Relaxed structures from a DFT study of MoO2 (P21/c)

They can include metastable forms and reference structures, such as a clean host or a free molecule. Learned potentials proposed many of the starting structures, and made any amorphous part.

A crystal (MoO2), relaxed in rev-vdW-DF2:
{"group": "P2_1/c", "cell": {"a": 5.556, "b": 4.879, "c": 5.646, "beta": 120.09}, "sites": [["Mo", "4e", 0.2689, 0.0071, 0.7848], ["O", "4e", 0.109, 0.1971, 0.4072], ["O", "4e", 0.3882, 0.7177, 0.6221]]}
